Relaxed surfaces of SiCu3AlSe5 (Cc)

Miller indices refer to the conventional cell with roughly a = 6.8 Å, b = 19.8 Å, c = 6.7 Å, beta = 108.1°. A slab's termination, or an adsorbate's site, needn't be the most stable one. Unless it was free, the lattice is the bulk crystal's, which may come from another functional.

A (010) slab (4 Al, 12 Cu, 20 Se and 4 Si atoms), relaxed in r2SCAN with the first 16 atoms held:
40
Lattice="6.7276 0 0 2.1314 6.3962 0 0 0 31.9427" pbc="T T F"
Al 4.325 3.369 12.895
Cu 0.035 0.012 13.048
Se 4.434 5.691 12.986
Se 6.643 2.439 13.082
Se 3.22 2.445 14.934
Si 7.751 3.168 14.958
Se 7.704 5.587 15.04
Cu 5.404 6.388 15.013
Se 6.638 2.389 16.903
Cu 4.338 3.189 16.929
Se 4.286 5.644 17.009
Si 8.817 6.366 16.985
Cu 1.1 3.21 18.895
Se 7.709 5.637 18.86
Al 3.259 0.171 19.047
Se 3.368 2.493 18.957
Se 3.137 2.186 6.858
Se 7.604 5.699 7.24
Cu 1.34 3.401 7.745
Si 3.665 0.422 8.173
Cu 4.25 2.626 8.939
Se 4.25 5.323 8.977
Al 6.688 0.038 9.203
Se 6.605 2.376 9.228
Cu 3.369 0.055 10.714
Se 3.196 2.432 11.087
Cu 7.723 3.302 11.09
Se 7.715 5.657 11.141
Se 6.649 2.459 20.801
Cu 6.657 0.104 20.852
Se 4.262 5.63 20.855
Cu 4.435 3.253 21.229
Al 7.754 3.236 22.74
Se 7.671 5.574 22.715
Se 3.184 2.125 22.965
Cu 5.316 5.824 23.004
Si 4.731 3.62 23.77
Cu 0.274 0.202 24.198
Se 6.538 2.501 24.703
Se 4.203 5.384 25.084

A (111) slab (6 Al, 18 Cu, 30 Se and 6 Si atoms), relaxed in r2SCAN with the first 22 atoms held:
60
Lattice="10.3923 0 0 2.8675 10.5438 0 0 0 25.6277" pbc="T T F"
Se 9.748 7.328 10.835
Se 8.397 2.022 10.932
Si 9.877 0.212 11.333
Cu 11.274 5.523 11.277
Se 1.618 1.005 11.645
Se 3.114 6.152 11.672
Cu 4.643 4.35 12.102
Cu 5.956 9.654 12.077
Se 6.888 5.234 12.442
Se 8.202 10.43 12.43
Cu 9.807 8.757 12.831
Si 8.304 3.476 12.866
Se 10.505 4.285 13.228
Se 12.056 9.536 13.173
Al 3.235 7.62 13.473
Cu 1.612 2.379 13.65
Se 3.813 3.196 14.003
Se 5.344 8.442 14.023
Al 5.284 1.401 14.196
Cu 6.817 6.625 14.432
Se 7.571 2.268 14.696
Se 9.087 7.506 14.793
Se 10.945 7.148 7.315
Se 4.075 5.981 7.361
Se 2.7 0.884 7.549
Cu 3.694 10.439 8.245
Se 9.147 10.287 8.338
Se 7.657 5.074 8.365
Si 2.119 5.874 8.387
Cu 5.364 4.568 8.713
Cu 6.851 9.798 8.743
Si 10.384 8.582 9.001
Se 1.114 4.014 9.304
Cu 9.16 3.735 9.491
Se 12.649 9.291 9.548
Al 2.644 2.078 9.568
Cu 3.866 6.937 9.568
Se 5.917 8.15 10.138
Se 4.747 2.89 10.199
Al 7.509 6.402 10.256
Cu 6.077 0.902 10.405
Cu 9.031 0.365 15.222
Si 10.552 5.744 15.151
Se 2.35 6.407 15.433
Se 0.926 1.043 15.562
Se 4.668 0.018 16.117
Cu 7.838 4.198 16.095
Cu 5.129 9.576 16.142
Cu 3.696 4.161 16.184
Se 5.871 5.371 16.374
Al 1.458 2.952 16.754
Si 9.132 8.943 16.77
Cu 2.435 8.258 16.903
Se 9.989 4.575 16.996
Se 11.115 9.847 17.215
Al 6.037 7.467 17.4
Cu 4.052 1.737 17.469
Se 4.312 8.753 18.222
Se 3.009 3.512 18.39
Se 8.179 7.818 18.436

A (021) slab (4 Al, 12 Cu, 20 Se and 4 Si atoms), relaxed in r2SCAN with the first 16 atoms held:
40
Lattice="6.7276 0 0 -1.2325 11.7302 0 0 0 24.465" pbc="T T F"
Si 2.256 5.633 10.32
Se 2.214 10.25 10.378
Cu 4.644 0.606 10.774
Se 4.452 5.219 10.913
Cu 5.57 7.297 11.377
Se 0.143 0.259 11.517
Cu 1.267 2.31 11.924
Se 1.143 6.838 12.033
Cu 2.333 8.956 12.432
Se 3.535 1.868 12.491
Cu 4.505 3.947 13.013
Se 4.601 8.617 13.066
Cu -1.018 10.698 13.524
Se 0.077 3.533 13.698
Si 1.19 5.588 14.106
Se 1.209 10.16 14.141
Se 5.531 5.437 7.005
Se 1.43 0.014 7.471
Cu 6.237 0.995 8.062
Cu -0.127 7.046 8.212
Se 2.245 6.964 8.456
Si 3.276 9.22 8.468
Cu 2.01 1.997 8.554
Se 4.41 2.064 8.815
Al 5.49 4.174 8.9
Se 5.469 8.717 9.436
Al -0.06 10.85 9.648
Se 1.048 3.682 9.924
Al 3.306 0.623 14.465
Se 3.39 5.216 14.716
Se 5.688 0.353 15.083
Al 4.603 7.404 15.103
Se 0.195 6.788 15.728
Si 0.039 2.331 15.816
Cu 1.887 8.658 15.783
Cu 3.727 3.419 16.224
Cu 4.166 10.203 16.315
Se 2.181 1.655 16.383
Se 3.722 8.17 17.154
Se 5.75 3.402 17.405

A (110) slab (4 Al, 12 Cu, 20 Se and 4 Si atoms), relaxed in r2SCAN with the first 15 atoms held:
40
Lattice="6.742 0 0 -1.0634 10.3378 0 0 0 25.7315" pbc="T T F"
Se 4.636 9.298 10.733
Si 4.657 0.997 10.934
Se 1.251 7.436 11.399
Cu 0.159 9.536 11.581
Se 4.556 5.553 12.019
Cu 3.493 7.701 12.177
Se 1.277 3.661 12.5
Al 0.052 5.834 12.591
Se 4.648 1.688 13.141
Cu 3.589 3.841 13.31
Cu 0.218 2.018 13.901
Se 0.121 10.212 13.862
Se 3.559 8.324 14.466
Al 2.36 10.32 14.49
Se 0.201 6.426 15.02
Se -0.973 9.814 6.695
Se 2.333 8.157 7.661
Cu 6.46 1.12 8.134
Cu 0.886 9.936 8.136
Al 4.576 8.467 8.267
Se 5.691 6.383 8.432
Se 2.197 4.39 8.802
Cu 1.196 6.658 9.114
Se 5.792 2.656 9.661
Cu 4.245 5.13 9.712
Se 2.409 0.836 10.132
Si 1.347 3 10.301
Cu 5.754 8.662 15.466
Se 3.637 4.557 15.566
Cu 2.533 6.806 16.031
Se 0.327 2.883 16.139
Si 5.847 4.861 16.329
Se 3.491 0.982 16.721
Cu 5.825 1.046 16.891
Si 2.561 3.175 17.344
Cu 1.482 9.292 17.522
Se -0.866 9.521 17.729
Al 4.582 7.563 17.761
Se 5.808 5.596 18.417
Se 2.371 7.331 18.352
